Relaxed surfaces of Zr4In2N (I41/amd)

Miller indices refer to the conventional cell with roughly a = 4.4 Å, c = 27.8 Å. A slab's termination, or an adsorbate's site, needn't be the most stable one. Unless it was free, the lattice is the bulk crystal's, which may come from another functional.

A (001) slab (4 In, 2 N and 8 Zr atoms), relaxed in r2SCAN:
14
Lattice="4.4114 0 0 0 4.4114 0 0 0 26.7052" pbc="T T F"
In 2.206 1.103 7.551
Zr 0 3.309 7.59
Zr 0 1.103 9.83
N 0 3.309 9.835
Zr 2.206 3.309 9.875
In 2.206 1.103 12.123
Zr 0 3.309 12.161
Zr 2.206 3.309 14.544
In 0 1.103 14.582
Zr 0 3.309 16.83
Zr 2.206 1.103 16.875
N 2.206 3.309 16.87
Zr 2.206 3.309 19.115
In 0 1.103 19.154

A (001) slab with In2 beyond the crystal's formula (10 In, 4 N and 16 Zr atoms), relaxed in r2SCAN:
30
Lattice="6.2386 0 0 0 6.2386 0 0 0 31.5425" pbc="T T F"
In 3.889 0.79 8.015
In 5.426 2.319 10.024
Zr 2.238 2.441 9.986
Zr 5.544 5.374 9.976
In 2.36 5.492 10.024
N 2.342 2.337 12.247
N 5.449 5.469 12.227
Zr 0.778 0.786 12.259
Zr 3.896 0.783 12.269
Zr 0.775 3.903 12.286
Zr 3.893 3.901 12.259
In 5.453 2.337 14.541
In 2.342 5.465 14.541
Zr 2.328 2.351 14.589
Zr 5.47 5.448 14.564
In 0.786 0.783 17.002
Zr 3.911 0.768 16.954
Zr 0.769 3.91 16.978
In 3.896 3.893 17.002
N 3.896 0.783 19.295
Zr 2.343 2.336 19.273
Zr 5.461 2.334 19.283
N 0.79 3.889 19.315
Zr 2.345 5.457 19.283
Zr 5.463 5.454 19.256
In 0.813 0.801 21.518
In 3.878 3.866 21.518
Zr 4.001 0.678 21.557
Zr 0.695 3.984 21.566
In 2.35 2.329 23.527

A (001) slab with In2 beyond the crystal's formula (6 In, 2 N and 8 Zr atoms), relaxed in r2SCAN:
16
Lattice="4.4114 0 0 0 4.4114 0 0 0 31.5425" pbc="T T F"
In 2.206 3.309 7.811
Zr 0 3.309 9.914
In 2.206 1.103 10.018
Zr 0 1.103 12.24
N 0 3.309 12.226
Zr 2.206 3.309 12.239
In 2.206 1.103 14.529
Zr 0 3.309 14.57
In 0 1.103 17.013
Zr 2.206 3.309 16.973
Zr 2.206 1.103 19.302
Zr 0 3.309 19.303
N 2.206 3.309 19.316
In 0 1.103 21.525
Zr 2.206 3.309 21.628
In 0 3.309 23.731
